Relaxed structures: CdAt3

In CdAt3, every At atom was replaced by Cl or Br. Each began in the structure of CdAt3, and the atoms and the lattice relaxed within its symmetry.

CdAt3 (C2), relaxed in TM (VASP):
{"group": "C2", "cell": {"a": 12.502, "b": 7.025, "c": 8.637, "beta": 115.55}, "sites": [["At", "2a", 0, 0.7197, 0], ["At", "2b", 0, 0.7485, 0.5], ["At", "4c", 0.1108, 0.2478, 0.7855], ["At", "4c", 0.2275, 0.2617, 0.361], ["Cd", "4c", 0.1859, 0.9992, 0.0805]]}

CdAt3 (C2), relaxed in LDA (CP2K):
{"group": "C2", "cell": {"a": 12.708, "b": 6.863, "c": 8.788, "beta": 118.79}, "sites": [["At", "2a", 0, 0.7121, 0], ["At", "2b", 0, 0.7517, 0.5], ["At", "4c", 0.1076, 0.2503, 0.7823], ["At", "4c", 0.2234, 0.2623, 0.3587], ["Cd", "4c", 0.1832, 0.9985, 0.079]]}

CdCl3 (C2), relaxed in HSE06 (VASP):
{"group": "C2", "cell": {"a": 12.312, "b": 6.275, "c": 8.913, "beta": 125.24}, "sites": [["Cd", "4c", 0.1986, 0.0048, 0.0984], ["Cl", "2a", 0, 0.7837, 0], ["Cl", "2b", 0, 0.7242, 0.5], ["Cl", "4c", 0.1218, 0.2597, 0.8402], ["Cl", "4c", 0.2201, 0.7244, 0.6209]]}

CdBr3 (C2), relaxed in r2SCAN (our DFT code) (doubtful: it relaxed to a cell whose proportions differ from the given one's by over 8%):
{"group": "C2", "cell": {"a": 12.139, "b": 6.578, "c": 8.424, "beta": 122.18}, "sites": [["Br", "2a", 0, 0.7522, 0], ["Br", "2b", 0, 0.7437, 0.5], ["Br", "4c", 0.1109, 0.2503, 0.8078], ["Br", "4c", 0.2442, 0.7455, 0.6249], ["Cd", "4c", 0.1949, 0.9992, 0.0923]]}
